Relaxed surfaces of Rb2AuBi (Cmcm)

Miller indices refer to the conventional cell with roughly a = 11.2 Å, b = 7.8 Å, c = 7.1 Å. A slab's termination, or an adsorbate's site, needn't be the most stable one. Unless it was free, the lattice is the bulk crystal's, which may come from another functional.

A (100) slab (6 Au, 6 Bi and 12 Rb atoms), relaxed in r2SCAN:
24
Lattice="7.122 0 0 0 7.9495 0 0 0 30.8854" pbc="T T F"
Rb 1.78 2.176 8.02
Rb 5.341 5.774 8.02
Bi 5.341 2.089 9.782
Bi 1.78 5.861 9.782
Au 0 0 9.997
Au 3.561 0 9.997
Rb 1.78 2.566 11.753
Rb 5.341 5.384 11.753
Rb 5.341 1.452 13.551
Rb 1.78 6.498 13.551
Bi 1.78 1.885 15.443
Au 0 3.975 15.443
Au 3.561 3.975 15.443
Bi 5.341 6.065 15.443
Rb 5.341 1.452 17.334
Rb 1.78 6.498 17.334
Rb 1.78 2.566 19.132
Rb 5.341 5.384 19.132
Au 0 0 20.889
Au 3.561 0 20.889
Bi 5.341 2.089 21.103
Bi 1.78 5.861 21.103
Rb 1.78 2.176 22.865
Rb 5.341 5.774 22.865

A (310) slab (8 Au, 8 Bi and 16 Rb atoms), relaxed in r2SCAN:
32
Lattice="7.122 0 0 0 13.1834 0 0 0 31.5759" pbc="T T F"
Rb 1.78 10.858 8.247
Bi 5.341 12.525 9.662
Rb 5.341 7.865 10.184
Au 3.698 10.751 10.967
Au 6.985 10.751 10.967
Rb 1.78 0.493 11.188
Rb 1.78 4.966 11.544
Bi 1.78 8.861 11.638
Bi 5.341 5.479 13.148
Rb 5.341 0.735 13.248
Rb 5.341 9.296 13.718
Au 3.564 3.665 14.197
Au 7.119 3.665 14.197
Rb 1.78 11.137 14.698
Rb 1.78 6.766 14.801
Bi 1.78 1.689 14.892
Bi 5.341 11.502 16.684
Rb 5.341 6.425 16.774
Rb 5.341 2.054 16.878
Au 0.003 9.526 17.378
Au 3.558 9.526 17.378
Rb 1.78 3.895 17.858
Rb 1.78 12.456 18.328
Bi 1.78 7.712 18.428
Bi 5.341 4.33 19.938
Rb 5.341 8.225 20.032
Rb 5.341 12.698 20.388
Au 0.137 2.44 20.609
Au 3.424 2.44 20.609
Rb 1.78 5.326 21.392
Bi 1.78 0.666 21.914
Rb 5.341 2.333 23.329

A (110) slab (4 Au, 4 Bi and 8 Rb atoms), relaxed in r2SCAN:
16
Lattice="6.8857 0 0 0 7.122 0 0 0 28.6125" pbc="T T F"
Rb 2.879 1.78 8.344
Bi 1.171 5.341 9.181
Rb 6.444 1.78 10.316
Au 2.266 3.707 11.109
Au 2.266 6.976 11.109
Rb 5.284 5.341 11.812
Bi 3.44 1.78 12.718
Rb 2.263 5.341 14.19
Rb 0.024 1.78 14.423
Bi 5.733 5.341 15.895
Rb 3.889 1.78 16.8
Au 0.021 0.146 17.504
Au 0.021 3.415 17.504
Rb 2.728 5.341 18.297
Bi 1.116 1.78 19.432
Rb 6.294 5.341 20.268
